Relaxed structures: Ti3InO

Hydrostatic pressure was applied to Ti3InO. The atoms and the lattice relaxed at each pressure.

Ti3InO (Cmcm), at 3 GPa, relaxed in r2SCAN (VASP):
{"group": "Cmcm", "cell": {"a": 3.041, "b": 11.008, "c": 8.74}, "sites": [["In", "4c", 0, 0.2507, 0.25], ["O", "4a", 0, 0, 0], ["Ti", "4c", 0, 0.0231, 0.75], ["Ti", "8f", 0, 0.3773, 0.5229]]}

Ti3InO (Cmcm), at 3 GPa, relaxed in PBEsol (VASP):
{"group": "Cmcm", "cell": {"a": 3.036, "b": 10.935, "c": 8.598}, "sites": [["In", "4c", 0, 0.2518, 0.25], ["O", "4a", 0, 0, 0], ["Ti", "4c", 0, 0.0234, 0.75], ["Ti", "8f", 0, 0.3787, 0.5256]]}

Ti3InO (Cmcm), at 6 GPa, relaxed in r2SCAN (VASP):
{"group": "Cmcm", "cell": {"a": 3.024, "b": 10.932, "c": 8.686}, "sites": [["In", "4c", 0, 0.2507, 0.25], ["O", "4a", 0, 0, 0], ["Ti", "4c", 0, 0.0233, 0.75], ["Ti", "8f", 0, 0.3765, 0.5232]]}

Ti3InO (Cmcm), at 6 GPa, relaxed in PBEsol (VASP):
{"group": "Cmcm", "cell": {"a": 3.018, "b": 10.855, "c": 8.551}, "sites": [["In", "4c", 0, 0.2517, 0.25], ["O", "4a", 0, 0, 0], ["Ti", "4c", 0, 0.0236, 0.75], ["Ti", "8f", 0, 0.3779, 0.5257]]}

Ti3InO (Cmcm), at 9 GPa, relaxed in r2SCAN (VASP):
{"group": "Cmcm", "cell": {"a": 3.009, "b": 10.862, "c": 8.637}, "sites": [["In", "4c", 0, 0.2507, 0.25], ["O", "4a", 0, 0, 0], ["Ti", "4c", 0, 0.0235, 0.75], ["Ti", "8f", 0, 0.3759, 0.5235]]}

Ti3InO (Cmcm), at 9 GPa, relaxed in PBEsol (VASP):
{"group": "Cmcm", "cell": {"a": 3.002, "b": 10.782, "c": 8.51}, "sites": [["In", "4c", 0, 0.2516, 0.25], ["O", "4a", 0, 0, 0], ["Ti", "4c", 0, 0.0237, 0.75], ["Ti", "8f", 0, 0.3772, 0.5258]]}
